Relaxed structures from a DFT study of an adlayer of atomic N on Ni/Si-terminated NiSi(010) (axes b < a < c)

They can include metastable forms and reference structures, such as a clean host or a free molecule. Learned potentials proposed many of the starting structures, and made any amorphous part.

A slab (N8Ni40Si40), relaxed in rev-vdW-DF2 with the first 32 atoms held:
88
Lattice="11.2008 0 0 -5.6004 10.3126 0 0 0 22.5" pbc="T T F"
Ni 1.742 0.04 6
Ni 7.342 0.04 6
Si -0.473 0.931 6
Si 5.128 0.931 6
Ni 1.058 2.618 6
Ni 6.659 2.618 6
Si 3.273 3.509 6
Si 8.873 3.509 6
Ni 1.742 5.196 6
Ni 7.343 5.196 6
Si -0.473 6.087 6
Si 5.128 6.087 6
Ni 1.058 7.774 6
Ni 6.659 7.774 6
Si -2.328 8.666 6
Si 3.273 8.666 6
Si 2.328 1.647 7.682
Si 7.928 1.647 7.682
Ni -1.058 2.538 7.682
Ni 4.542 2.538 7.682
Si 0.473 4.225 7.682
Si 6.073 4.225 7.682
Ni -1.742 5.117 7.682
Ni 3.858 5.117 7.682
Si -3.273 6.803 7.682
Si 2.328 6.803 7.682
Ni -1.058 7.695 7.682
Ni 4.542 7.695 7.682
Si 0.473 9.382 7.682
Si 6.073 9.382 7.682
Ni -1.742 10.273 7.682
Ni 3.858 10.273 7.682
Ni 1.742 0.053 9.347
Ni 7.342 0.053 9.347
Ni 1.059 2.635 9.347
Ni 6.659 2.635 9.347
Ni 1.742 5.209 9.347
Ni 7.342 5.209 9.347
Ni 1.059 7.792 9.347
Ni 6.66 7.792 9.347
Si -0.477 0.943 9.367
Si 5.123 0.943 9.367
Si 3.279 3.518 9.367
Si 8.879 3.518 9.367
Si -0.477 6.099 9.367
Si 5.123 6.099 9.367
Si -2.322 8.674 9.368
Si 3.279 8.674 9.368
Si 2.311 1.685 11.024
Si 7.912 1.685 11.024
Ni -1.067 2.525 11.007
Ni 4.533 2.525 11.007
Si 0.487 4.265 11.024
Si 6.088 4.265 11.024
Ni -1.733 5.105 11.003
Ni 3.868 5.105 11.003
Si -3.289 6.842 11.023
Si 2.312 6.842 11.024
Ni -1.066 7.681 11.007
Ni 4.534 7.681 11.007
Si -5.113 9.422 11.024
Si 0.487 9.422 11.024
Ni -1.732 10.262 11.002
Ni 3.868 10.262 11.002
Ni 1.655 0.135 12.67
Ni 7.255 0.136 12.67
Ni 1.142 2.714 12.669
Ni 6.744 2.714 12.669
Ni 1.656 5.291 12.669
Ni 7.257 5.292 12.669
Ni 1.143 7.87 12.669
Ni 6.744 7.87 12.669
Si 5.073 0.706 12.954
Si 10.674 0.705 12.953
Si 3.323 3.284 12.957
Si 8.924 3.284 12.958
Si -0.525 5.861 12.953
Si 5.075 5.862 12.953
Si -2.277 8.439 12.959
Si 3.323 8.44 12.959
N -0.789 2.39 13.18
N 4.812 2.391 13.18
N -2.014 4.969 13.181
N 3.587 4.969 13.182
N -0.788 7.547 13.18
N 4.812 7.547 13.18
N -2.014 10.124 13.182
N 3.586 10.125 13.182

A slab (N8Ni40Si40), relaxed in rev-vdW-DF2 with the first 32 atoms held:
88
Lattice="11.2008 0 0 -5.6004 10.3126 0 0 0 22.5" pbc="T T F"
Ni 1.742 0.04 6
Ni 7.342 0.04 6
Si -0.473 0.931 6
Si 5.128 0.931 6
Ni 1.058 2.618 6
Ni 6.659 2.618 6
Si 3.273 3.509 6
Si 8.873 3.509 6
Ni 1.742 5.196 6
Ni 7.343 5.196 6
Si -0.473 6.087 6
Si 5.128 6.087 6
Ni 1.058 7.774 6
Ni 6.659 7.774 6
Si -2.328 8.666 6
Si 3.273 8.666 6
Si 2.328 1.647 7.682
Si 7.928 1.647 7.682
Ni -1.058 2.538 7.682
Ni 4.542 2.538 7.682
Si 0.473 4.225 7.682
Si 6.073 4.225 7.682
Ni -1.742 5.117 7.682
Ni 3.858 5.117 7.682
Si -3.273 6.803 7.682
Si 2.328 6.803 7.682
Ni -1.058 7.695 7.682
Ni 4.542 7.695 7.682
Si 0.473 9.382 7.682
Si 6.073 9.382 7.682
Ni -1.742 10.273 7.682
Ni 3.858 10.273 7.682
Si -0.465 0.923 9.346
Ni 1.081 2.624 9.322
Si 3.236 3.494 9.301
Si 8.885 3.531 9.348
Ni 1.729 5.219 9.302
Si -0.461 6.126 9.334
Si 5.136 6.096 9.33
Ni 6.662 7.767 9.334
Ni 1.749 0.035 9.384
Ni 7.315 0.086 9.413
Si 5.145 0.944 9.359
Ni 6.691 2.65 9.409
Ni 7.318 5.19 9.405
Ni 1.038 7.822 9.389
Si -2.301 8.662 9.38
Si 3.248 8.7 9.355
Ni -0.95 2.556 10.891
Ni 4.528 2.551 10.947
Ni -1.692 5.118 10.926
Ni 3.804 5.093 10.853
Si 5.978 9.365 10.928
Si 2.361 1.731 11.025
Si 0.534 4.261 11.007
Si -3.28 6.789 11.001
Si 2.313 6.792 10.986
Ni 4.473 7.633 10.96
Ni 3.847 10.273 11.016
Si 8.038 1.787 11.071
Si 5.996 4.286 11.094
Ni -1.066 7.688 11.149
Si 0.476 9.415 11.112
Ni -1.761 10.284 11.06
Ni 1.599 0.096 12.453
Ni 6.535 7.851 12.534
Ni 1.132 2.629 12.627
N 7.896 2.592 12.625
Ni 1.724 5.217 12.633
Ni 1.146 7.804 12.587
Si -2.572 8.641 12.613
Ni 7.248 0.184 12.72
Si -0.375 6.008 12.713
Si 5.048 0.826 12.77
N 6.211 4.925 12.778
Si -1.839 3.445 12.913
Si 4.695 5.75 12.941
Si 10.676 0.65 13.012
Ni 7.882 5.756 12.984
Si 3.306 8.398 12.98
Ni 6.122 2.789 13.066
Si 3.24 3.15 13.057
N 4.732 7.427 13.247
N 3.587 10.081 13.201
N -0.616 2.33 13.342
N 3.398 4.804 13.492
N -1.642 5.063 13.497
N 4.452 2.136 13.738

A slab (N10Ni40Si40), relaxed in rev-vdW-DF2 with the first 32 atoms held:
90
Lattice="11.2008 0 0 -5.6004 10.3126 0 0 0 22.5" pbc="T T F"
Ni 1.742 0.04 6
Ni 7.342 0.04 6
Si -0.473 0.931 6
Si 5.128 0.931 6
Ni 1.058 2.618 6
Ni 6.659 2.618 6
Si 3.273 3.509 6
Si 8.873 3.509 6
Ni 1.742 5.196 6
Ni 7.343 5.196 6
Si -0.473 6.087 6
Si 5.128 6.087 6
Ni 1.058 7.774 6
Ni 6.659 7.774 6
Si -2.328 8.666 6
Si 3.273 8.666 6
Si 2.328 1.647 7.682
Si 7.928 1.647 7.682
Ni -1.058 2.538 7.682
Ni 4.542 2.538 7.682
Si 0.473 4.225 7.682
Si 6.073 4.225 7.682
Ni -1.742 5.117 7.682
Ni 3.858 5.117 7.682
Si -3.273 6.803 7.682
Si 2.328 6.803 7.682
Ni -1.058 7.695 7.682
Ni 4.542 7.695 7.682
Si 0.473 9.382 7.682
Si 6.073 9.382 7.682
Ni -1.742 10.273 7.682
Ni 3.858 10.273 7.682
Ni 1.743 0.041 9.348
Ni 1.044 2.618 9.347
Si 3.242 3.472 9.333
Ni 1.729 5.2 9.328
Si 5.155 6.124 9.322
Ni 1.052 7.796 9.341
Ni 7.347 0.069 9.353
Si -0.491 0.934 9.369
Si 5.136 0.942 9.365
Ni 6.666 2.65 9.38
Si 8.879 3.532 9.38
Ni 7.342 5.226 9.398
Si -0.479 6.1 9.367
Ni 6.685 7.801 9.36
Si -2.303 8.675 9.382
Si 3.27 8.683 9.358
Ni 3.825 5.111 10.845
Si 2.321 1.654 11.01
Ni -1.082 2.517 11.01
Ni 4.511 2.522 10.985
Si 0.477 4.246 11.004
Si 6.019 4.295 11.004
Ni -1.708 5.115 11.01
Si 2.322 6.826 10.99
Ni -1.063 7.694 11.041
Ni 4.541 7.669 10.96
Si -5.126 9.44 11.015
Si 0.528 9.415 11.037
Ni -1.696 10.245 11.003
Ni 3.857 10.265 11.013
Si 7.889 1.71 11.075
Si -3.268 6.859 11.076
Ni 1.116 2.649 12.637
Ni 1.682 5.202 12.64
Ni 1.699 0.126 12.671
Ni 7.301 0.142 12.691
N 6.292 4.772 12.713
Ni 1.229 7.836 12.651
Ni 6.491 7.973 12.699
Ni 6.731 2.763 12.783
Si 5.126 0.671 12.939
Si 4.77 5.652 12.901
Si -0.446 5.762 12.944
Si 3.352 8.361 12.918
Si 10.703 0.627 12.971
Si 3.275 3.132 13
Si 8.956 3.224 13.01
N -0.77 2.315 13.194
N 4.802 2.329 13.161
Ni 7.667 6.008 13.196
N 4.721 7.336 13.227
Si -1.95 8.394 13.156
N 3.622 10.038 13.196
N -1.936 10.092 13.224
N -1.945 4.917 13.255
N -0.526 7.446 13.287
N 3.402 4.784 13.428
N -3.301 7.668 13.852

A slab (N10Ni40Si40), relaxed in rev-vdW-DF2 with the first 32 atoms held:
90
Lattice="11.2008 0 0 -5.6004 10.3126 0 0 0 22.5" pbc="T T F"
Ni 1.742 0.04 6
Ni 7.342 0.04 6
Si -0.473 0.931 6
Si 5.128 0.931 6
Ni 1.058 2.618 6
Ni 6.659 2.618 6
Si 3.273 3.509 6
Si 8.873 3.509 6
Ni 1.742 5.196 6
Ni 7.343 5.196 6
Si -0.473 6.087 6
Si 5.128 6.087 6
Ni 1.058 7.774 6
Ni 6.659 7.774 6
Si -2.328 8.666 6
Si 3.273 8.666 6
Si 2.328 1.647 7.682
Si 7.928 1.647 7.682
Ni -1.058 2.538 7.682
Ni 4.542 2.538 7.682
Si 0.473 4.225 7.682
Si 6.073 4.225 7.682
Ni -1.742 5.117 7.682
Ni 3.858 5.117 7.682
Si -3.273 6.803 7.682
Si 2.328 6.803 7.682
Ni -1.058 7.695 7.682
Ni 4.542 7.695 7.682
Si 0.473 9.382 7.682
Si 6.073 9.382 7.682
Ni -1.742 10.273 7.682
Ni 3.858 10.273 7.682
Ni 7.348 0.037 9.346
Si 5.17 0.906 9.325
Ni 6.686 2.644 9.327
Si 8.836 3.541 9.322
Si 3.284 3.568 9.334
Ni 1.069 7.766 9.348
Si -2.351 8.684 9.342
Ni 1.726 0.07 9.385
Si -0.49 0.926 9.374
Ni 1.069 2.631 9.354
Ni 1.723 5.197 9.383
Ni 7.326 5.245 9.37
Si -0.48 6.072 9.356
Si 5.128 6.115 9.384
Ni 6.654 7.822 9.406
Si 3.284 8.666 9.372
Ni 4.663 2.574 10.83
Si 2.475 1.735 10.922
Ni -1.135 2.528 10.903
Ni -1.07 7.678 10.926
Si 7.884 1.677 11.046
Si 0.403 4.205 11.017
Ni -1.771 5.117 10.986
Ni 3.911 5.087 11.022
Si 2.319 6.796 11.03
Ni 4.509 7.686 11.021
Si 0.467 9.378 11.007
Ni -1.704 10.245 10.963
Ni 3.834 10.262 11.022
Si 6.169 4.294 11.101
Si -3.304 6.901 11.076
Si -5.148 9.489 11.068
N 2.274 2.334 12.613
Ni 1.643 5.165 12.643
Ni 7.153 0.051 12.659
Ni 6.72 2.659 12.708
Ni 1.075 7.741 12.65
Ni 1.772 0.444 12.755
Ni 7.24 5.35 12.821
N -3.606 7.442 12.777
Ni 0.538 2.76 12.878
Si 8.906 3.117 12.947
Si 3.738 3.194 12.884
Si 3.198 8.3 12.938
Si 5.023 0.556 13.009
Si -0.546 5.659 12.986
Si 5.021 5.848 13.036
Si -2.089 8.274 12.951
Ni 6.141 8.777 13.135
N 3.351 9.996 13.148
Si 10.503 0.471 13.225
N -2.061 4.814 13.159
N 3.58 4.857 13.234
N -0.698 7.344 13.322
N -2.05 9.956 13.277
N 4.681 7.509 13.368
N 4.982 2.208 13.485
N -1.052 2.134 13.625

A slab (N10Ni40Si40), relaxed in rev-vdW-DF2 with the first 32 atoms held:
90
Lattice="11.2008 0 0 -5.6004 10.3126 0 0 0 22.5" pbc="T T F"
Ni 1.742 0.04 6
Ni 7.342 0.04 6
Si -0.473 0.931 6
Si 5.128 0.931 6
Ni 1.058 2.618 6
Ni 6.659 2.618 6
Si 3.273 3.509 6
Si 8.873 3.509 6
Ni 1.742 5.196 6
Ni 7.343 5.196 6
Si -0.473 6.087 6
Si 5.128 6.087 6
Ni 1.058 7.774 6
Ni 6.659 7.774 6
Si -2.328 8.666 6
Si 3.273 8.666 6
Si 2.328 1.647 7.682
Si 7.928 1.647 7.682
Ni -1.058 2.538 7.682
Ni 4.542 2.538 7.682
Si 0.473 4.225 7.682
Si 6.073 4.225 7.682
Ni -1.742 5.117 7.682
Ni 3.858 5.117 7.682
Si -3.273 6.803 7.682
Si 2.328 6.803 7.682
Ni -1.058 7.695 7.682
Ni 4.542 7.695 7.682
Si 0.473 9.382 7.682
Si 6.073 9.382 7.682
Ni -1.742 10.273 7.682
Ni 3.858 10.273 7.682
Ni 1.728 0.034 9.325
Si -0.423 0.914 9.314
Si 5.151 0.969 9.319
Ni 1.078 2.653 9.317
Si 8.878 3.543 9.341
Si 3.244 3.552 9.329
Si -2.361 8.617 9.34
Ni 7.335 0.064 9.414
Ni 6.7 2.631 9.394
Ni 7.318 5.191 9.374
Ni 1.739 5.257 9.355
Si -0.466 6.113 9.365
Si 5.09 6.094 9.379
Ni 1.068 7.821 9.412
Ni 6.642 7.76 9.355
Si 3.277 8.668 9.378
Ni -1.833 10.305 10.82
Ni 4.495 2.531 10.909
Ni -0.948 2.56 10.855
Si 2.291 1.695 11.008
Si 8.087 1.675 11.009
Si 6.027 4.238 11.025
Si 0.553 4.298 11.043
Ni -1.702 5.079 10.993
Ni 3.824 5.123 11.018
Si -3.289 6.799 11.027
Ni -1.113 7.661 11.004
Ni 4.509 7.677 11.034
Si 6.099 9.377 11.028
Si 0.321 9.466 10.983
Ni 3.942 10.253 10.965
Si 2.263 6.903 11.144
Ni 1.717 0.029 12.626
N 7.886 2.196 12.735
Ni 1.177 2.688 12.665
Ni 7.279 5.21 12.663
Ni 1.671 5.32 12.734
Ni 6.73 7.758 12.668
N 0.508 10.038 12.663
Si 4.604 0.572 12.939
Ni 6.179 2.898 12.862
Si 3.318 3.2 12.918
Si 9.32 3.16 12.908
Ni 1.209 8.114 12.858
Ni 7.829 0.216 13.049
Si 10.828 0.632 12.981
Si 5.074 5.715 12.984
Si -0.539 5.784 12.964
Si -2.318 8.261 13.055
Si 3.505 8.442 13.062
N -2.003 4.831 13.234
N 3.554 4.881 13.208
N 4.879 7.398 13.243
N -0.787 7.457 13.201
N -0.526 2.284 13.432
N 4.583 2.186 13.531
N -2.245 9.899 13.529
N 3.948 10.013 13.617

A slab (N12Ni40Si40), relaxed in rev-vdW-DF2 with the first 32 atoms held:
92
Lattice="11.2008 0 0 -5.6004 10.3126 0 0 0 22.5" pbc="T T F"
Ni 1.742 0.04 6
Ni 7.342 0.04 6
Si -0.473 0.931 6
Si 5.128 0.931 6
Ni 1.058 2.618 6
Ni 6.659 2.618 6
Si 3.273 3.509 6
Si 8.873 3.509 6
Ni 1.742 5.196 6
Ni 7.343 5.196 6
Si -0.473 6.087 6
Si 5.128 6.087 6
Ni 1.058 7.774 6
Ni 6.659 7.774 6
Si -2.328 8.666 6
Si 3.273 8.666 6
Si 2.328 1.647 7.682
Si 7.928 1.647 7.682
Ni -1.058 2.538 7.682
Ni 4.542 2.538 7.682
Si 0.473 4.225 7.682
Si 6.073 4.225 7.682
Ni -1.742 5.117 7.682
Ni 3.858 5.117 7.682
Si -3.273 6.803 7.682
Si 2.328 6.803 7.682
Ni -1.058 7.695 7.682
Ni 4.542 7.695 7.682
Si 0.473 9.382 7.682
Si 6.073 9.382 7.682
Ni -1.742 10.273 7.682
Ni 3.858 10.273 7.682
Si 3.239 3.498 9.308
Si 8.772 3.557 9.273
Ni 1.727 5.2 9.312
Si -0.425 6.104 9.29
Si 5.126 6.153 9.336
Ni 1.096 7.809 9.342
Ni 1.751 0.037 9.392
Ni 7.353 0.064 9.387
Si -0.455 0.873 9.371
Si 5.164 0.904 9.352
Ni 1.097 2.59 9.415
Ni 6.651 2.649 9.387
Ni 7.29 5.267 9.411
Ni 6.691 7.812 9.423
Si -2.307 8.697 9.354
Si 3.284 8.683 9.358
Ni -1.113 2.567 10.732
Ni 3.774 5.124 10.842
Ni -1.734 5.152 10.849
Ni 4.587 2.571 10.866
Si 0.392 4.272 10.947
Ni -0.979 7.695 10.883
Si 2.486 1.647 11.013
Si 8.02 1.696 11.005
Si 5.981 4.359 11.044
Si 2.264 6.792 11.04
Ni 4.491 7.658 10.988
Ni -1.618 10.207 11.012
Ni 3.899 10.203 11.013
Si -3.188 6.88 11.057
Si -5.104 9.398 11.101
Si 0.572 9.397 11.093
Ni 0.614 2.498 12.389
Ni 1.656 5.065 12.602
Ni 1.881 0.131 12.743
Ni 1.104 7.725 12.705
Ni 7.323 0.043 12.791
N 2.317 2.012 12.8
N 7.86 2.023 12.761
N 6.05 5.034 12.75
N -3.443 7.333 12.775
Ni 7.851 5.297 12.929
Si -0.526 5.547 12.934
Si 3.23 8.271 12.943
Si 3.659 3.031 13.036
Ni 6.552 3.287 13.031
Si 4.534 5.771 12.993
Si -1.935 8.187 12.956
Si 5.155 0.499 13.111
Si 9.445 2.811 13.053
Ni 6.189 8.471 13.149
N 3.553 9.933 13.103
N -1.897 9.859 13.317
Si 10.749 0.22 13.413
N -0.615 7.203 13.406
N 5.042 2.171 13.517
N -1.76 4.486 13.512
N 3.338 4.645 13.478
N 4.577 7.373 13.539
N -0.578 1.87 13.835

A slab (N12Ni40Si40), relaxed in rev-vdW-DF2 with the first 32 atoms held:
92
Lattice="11.2008 0 0 -5.6004 10.3126 0 0 0 22.5" pbc="T T F"
Ni 1.742 0.04 6
Ni 7.342 0.04 6
Si -0.473 0.931 6
Si 5.128 0.931 6
Ni 1.058 2.618 6
Ni 6.659 2.618 6
Si 3.273 3.509 6
Si 8.873 3.509 6
Ni 1.742 5.196 6
Ni 7.343 5.196 6
Si -0.473 6.087 6
Si 5.128 6.087 6
Ni 1.058 7.774 6
Ni 6.659 7.774 6
Si -2.328 8.666 6
Si 3.273 8.666 6
Si 2.328 1.647 7.682
Si 7.928 1.647 7.682
Ni -1.058 2.538 7.682
Ni 4.542 2.538 7.682
Si 0.473 4.225 7.682
Si 6.073 4.225 7.682
Ni -1.742 5.117 7.682
Ni 3.858 5.117 7.682
Si -3.273 6.803 7.682
Si 2.328 6.803 7.682
Ni -1.058 7.695 7.682
Ni 4.542 7.695 7.682
Si 0.473 9.382 7.682
Si 6.073 9.382 7.682
Ni -1.742 10.273 7.682
Ni 3.858 10.273 7.682
Si 5.171 0.909 9.348
Ni 1.07 2.616 9.326
Si 3.268 3.581 9.326
Si 8.823 3.556 9.304
Si -0.474 6.083 9.346
Ni 1.74 0.042 9.392
Ni 7.342 0.046 9.376
Si -0.456 0.883 9.351
Ni 6.683 2.655 9.36
Ni 1.728 5.21 9.369
Ni 7.309 5.255 9.38
Si 5.113 6.117 9.394
Ni 1.073 7.782 9.353
Ni 6.66 7.814 9.407
Si -2.325 8.683 9.351
Si 3.274 8.67 9.362
Ni -1.08 2.516 10.82
Ni 4.634 2.61 10.802
Si 2.506 1.69 10.855
Ni -1.041 7.679 10.926
Si 7.962 1.693 10.983
Si 0.384 4.205 10.964
Ni -1.786 5.112 10.953
Ni 4.481 7.673 11.006
Ni -1.665 10.22 10.994
Ni 3.871 10.237 10.993
Si 6.135 4.315 11.119
Ni 3.905 5.109 11.068
Si 2.282 6.789 11.052
Si -3.272 6.894 11.053
Si 0.514 9.393 11.073
Si 6.064 9.437 11.095
N 2.243 2.2 12.536
Ni 1.548 5.105 12.616
Ni 1.764 0.314 12.716
N 7.636 2.103 12.69
Ni 1.035 7.741 12.677
Ni 7.175 0.092 12.785
Ni 7.507 5.371 12.847
N -3.585 7.414 12.752
Ni 0.532 2.638 12.859
Si 3.654 3.127 12.899
Si -0.568 5.612 12.944
Si -2.075 8.25 12.947
Si 3.151 8.305 12.925
Si 9.209 2.879 12.982
Si 5.029 0.557 13.124
N 3.411 9.981 13.052
Ni 6.363 3.389 13.229
N -1.953 4.602 13.198
Ni 6.097 8.633 13.17
N 3.285 4.747 13.321
Si 4.637 5.816 13.267
N -2.035 9.928 13.28
Si 10.583 0.33 13.364
N -0.728 7.276 13.357
N 4.524 7.482 13.548
N 4.879 2.201 13.623
N 6.016 5.043 13.849
N -0.89 1.962 13.887

A slab (N12Ni40Si40), relaxed in rev-vdW-DF2 with the first 32 atoms held:
92
Lattice="11.2008 0 0 -5.6004 10.3126 0 0 0 22.5" pbc="T T F"
Ni 1.742 0.04 6
Ni 7.342 0.04 6
Si -0.473 0.931 6
Si 5.128 0.931 6
Ni 1.058 2.618 6
Ni 6.659 2.618 6
Si 3.273 3.509 6
Si 8.873 3.509 6
Ni 1.742 5.196 6
Ni 7.343 5.196 6
Si -0.473 6.087 6
Si 5.128 6.087 6
Ni 1.058 7.774 6
Ni 6.659 7.774 6
Si -2.328 8.666 6
Si 3.273 8.666 6
Si 2.328 1.647 7.682
Si 7.928 1.647 7.682
Ni -1.058 2.538 7.682
Ni 4.542 2.538 7.682
Si 0.473 4.225 7.682
Si 6.073 4.225 7.682
Ni -1.742 5.117 7.682
Ni 3.858 5.117 7.682
Si -3.273 6.803 7.682
Si 2.328 6.803 7.682
Ni -1.058 7.695 7.682
Ni 4.542 7.695 7.682
Si 0.473 9.382 7.682
Si 6.073 9.382 7.682
Ni -1.742 10.273 7.682
Ni 3.858 10.273 7.682
Si 5.177 0.917 9.322
Si 3.22 3.491 9.302
Si 8.805 3.553 9.27
Ni 1.738 5.239 9.299
Si 5.129 6.143 9.321
Si -0.425 6.153 9.297
Ni 1.74 0.028 9.407
Ni 7.352 0.058 9.424
Si -0.454 0.868 9.38
Ni 1.103 2.6 9.39
Ni 6.668 2.637 9.402
Ni 7.3 5.228 9.364
Ni 1.099 7.838 9.396
Ni 6.666 7.792 9.395
Si -2.343 8.639 9.35
Si 3.322 8.696 9.409
Ni -1.022 2.613 10.7
Ni 3.771 5.127 10.802
Ni -1.715 5.159 10.827
Ni 4.535 2.507 10.873
Si 0.446 4.363 10.938
Ni -1.695 10.228 10.909
Si 2.413 1.624 11.047
Si 8.116 1.739 10.976
Si 5.937 4.28 10.952
Si -3.272 6.781 11.05
Ni 4.535 7.632 11.037
Ni -1.093 7.673 10.973
Si 2.281 6.84 11.081
Si -5.06 9.371 11.146
Si 0.455 9.399 11.065
Ni 3.965 10.211 11.076
Ni 0.646 2.692 12.38
Ni 1.743 5.174 12.623
N 8.227 2.45 12.663
N 6.163 4.763 12.671
Ni 6.719 7.681 12.729
N 2.229 1.842 12.833
Ni 1.175 7.782 12.848
N 0.759 9.741 12.82
Ni 6.432 2.776 12.855
Ni 7.896 5.334 12.934
Si 4.636 5.563 12.909
Si -0.422 5.692 12.895
Ni -3.857 10.209 12.914
Ni 7.691 0.727 12.978
Si 3.384 8.25 13.046
Si 4.867 0.307 13.095
Si 3.6 2.852 13.093
N -0.726 7.349 13.107
Si -2.279 8.108 13.052
Si -1.475 3.125 13.171
N 4.793 7.236 13.278
N 3.674 9.94 13.31
Si 10.816 0.422 13.35
N 3.394 4.512 13.469
N 4.925 1.929 13.648
N -1.645 4.757 13.647
N -2.099 9.722 13.556
N -0.452 2.016 13.922

A slab (N14Ni40Si40), relaxed in rev-vdW-DF2 with the first 32 atoms held:
94
Lattice="11.2008 0 0 -5.6004 10.3126 0 0 0 22.5" pbc="T T F"
Ni 1.742 0.04 6
Ni 7.342 0.04 6
Si -0.473 0.931 6
Si 5.128 0.931 6
Ni 1.058 2.618 6
Ni 6.659 2.618 6
Si 3.273 3.509 6
Si 8.873 3.509 6
Ni 1.742 5.196 6
Ni 7.343 5.196 6
Si -0.473 6.087 6
Si 5.128 6.087 6
Ni 1.058 7.774 6
Ni 6.659 7.774 6
Si -2.328 8.666 6
Si 3.273 8.666 6
Si 2.328 1.647 7.682
Si 7.928 1.647 7.682
Ni -1.058 2.538 7.682
Ni 4.542 2.538 7.682
Si 0.473 4.225 7.682
Si 6.073 4.225 7.682
Ni -1.742 5.117 7.682
Ni 3.858 5.117 7.682
Si -3.273 6.803 7.682
Si 2.328 6.803 7.682
Ni -1.058 7.695 7.682
Ni 4.542 7.695 7.682
Si 0.473 9.382 7.682
Si 6.073 9.382 7.682
Ni -1.742 10.273 7.682
Ni 3.858 10.273 7.682
Ni 1.75 0.05 9.325
Si -0.419 0.912 9.315
Si 5.177 0.933 9.307
Ni 1.082 2.672 9.333
Si 3.242 3.576 9.304
Si 8.874 3.601 9.335
Si 5.149 6.05 9.347
Si -2.357 8.632 9.333
Si 3.24 8.705 9.315
Ni 7.304 0.051 9.441
Ni 6.701 2.647 9.352
Ni 1.709 5.234 9.437
Ni 7.326 5.214 9.414
Si -0.49 6.056 9.41
Ni 1.047 7.797 9.401
Ni 6.682 7.767 9.367
Ni 4.561 2.546 10.8
Ni -0.957 2.595 10.761
Ni 4.579 7.703 10.826
Ni -1.799 10.29 10.828
Si 2.355 1.729 10.912
Si 8.103 1.697 10.905
Si 2.435 6.841 10.938
Ni 3.923 10.233 10.936
Ni 3.902 5.076 10.991
Ni -1.131 7.627 10.965
Si -5.108 9.412 10.989
Si 6.067 4.23 11.081
Ni -1.675 5.054 11.112
Si -3.263 6.78 11.054
Si 0.304 9.373 11.055
Si 0.538 4.283 11.195
Ni 1.704 0.127 12.588
N 2.051 2.155 12.595
N 7.917 2.216 12.615
N 2.1 7.318 12.622
N -3.733 7.117 12.739
Ni 7.127 5.114 12.848
N 0.418 9.581 12.849
Ni 7.428 0.484 12.92
Ni 6.172 2.693 12.871
Si 3.602 2.934 12.892
Si 9.409 3.016 12.902
Si 3.605 8.177 12.905
Si 4.557 0.247 13.07
Si 10.674 0.355 13.139
Ni 6.07 8.449 13.056
N 3.487 9.891 13.146
N 3.527 4.635 13.206
Ni 1.681 5.496 13.159
Si 4.979 5.599 13.169
Ni 0.389 7.655 13.184
Si -2.292 7.976 13.206
N -2.197 4.63 13.291
Ni 0.773 3.3 13.362
N -2.403 9.642 13.518
N 4.672 1.85 13.672
N -0.644 2.005 13.663
N 4.751 7.22 13.73
Si -0.918 5.587 13.865
N -1.182 7.207 14.216
N 0.458 4.756 14.372

A slab (N14Ni40Si40), relaxed in rev-vdW-DF2 with the first 32 atoms held:
94
Lattice="11.2008 0 0 -5.6004 10.3126 0 0 0 22.5" pbc="T T F"
Ni 1.742 0.04 6
Ni 7.342 0.04 6
Si -0.473 0.931 6
Si 5.128 0.931 6
Ni 1.058 2.618 6
Ni 6.659 2.618 6
Si 3.273 3.509 6
Si 8.873 3.509 6
Ni 1.742 5.196 6
Ni 7.343 5.196 6
Si -0.473 6.087 6
Si 5.128 6.087 6
Ni 1.058 7.774 6
Ni 6.659 7.774 6
Si -2.328 8.666 6
Si 3.273 8.666 6
Si 2.328 1.647 7.682
Si 7.928 1.647 7.682
Ni -1.058 2.538 7.682
Ni 4.542 2.538 7.682
Si 0.473 4.225 7.682
Si 6.073 4.225 7.682
Ni -1.742 5.117 7.682
Ni 3.858 5.117 7.682
Si -3.273 6.803 7.682
Si 2.328 6.803 7.682
Ni -1.058 7.695 7.682
Ni 4.542 7.695 7.682
Si 0.473 9.382 7.682
Si 6.073 9.382 7.682
Ni -1.742 10.273 7.682
Ni 3.858 10.273 7.682
Si -0.429 0.875 9.329
Si 5.179 0.931 9.316
Si 3.242 3.512 9.305
Si 8.852 3.615 9.322
Ni 1.718 5.214 9.325
Si -0.436 6.046 9.346
Si 5.104 6.145 9.347
Si -2.36 8.655 9.31
Si 3.251 8.701 9.348
Ni 1.742 0.028 9.364
Ni 7.337 0.087 9.415
Ni 1.115 2.623 9.357
Ni 6.691 2.668 9.405
Ni 7.283 5.235 9.417
Ni 1.071 7.807 9.374
Ni 6.686 7.775 9.412
Ni -0.93 2.594 10.696
Ni 3.692 5.18 10.843
Ni -1.038 7.676 10.842
Ni 4.533 2.493 10.862
Ni 4.467 7.696 10.949
Ni -1.73 10.236 10.883
Si 2.364 1.658 10.978
Si 8.128 1.774 10.97
Si 5.853 4.3 10.951
Ni -1.605 5.061 11.02
Si -3.156 6.767 11.041
Si 0.44 9.411 11.029
Si 6.064 9.379 11.045
Ni 3.916 10.259 10.989
Si 0.587 4.221 11.126
Si 2.236 6.904 11.111
N 2.099 1.998 12.69
N 8.099 2.459 12.663
N 5.993 4.802 12.655
Ni 1.811 5.28 12.74
Ni -3.865 10.312 12.673
N -3.498 7.137 12.782
N 0.685 9.739 12.781
Ni 6.328 2.865 12.941
Si -1.518 3.086 12.908
Ni 7.725 5.179 12.934
Ni 1.063 7.775 12.861
Ni 7.578 0.752 12.997
Si 3.593 2.855 13.036
Si 4.512 5.621 13.009
Si -1.994 8.025 13.013
Si 3.281 8.263 12.99
Ni 6.117 8.258 13.005
Si 4.789 0.29 13.061
Si 10.757 0.349 13.188
N 3.547 9.975 13.184
N -1.738 4.745 13.306
N -2.192 9.668 13.407
Ni 0.884 3.208 13.466
N 4.574 7.246 13.543
N 3.442 4.454 13.579
N 4.844 1.88 13.666
Si -0.379 5.692 13.665
N -0.537 1.977 13.759
N -0.641 7.338 13.77
N 0.833 4.762 14.364
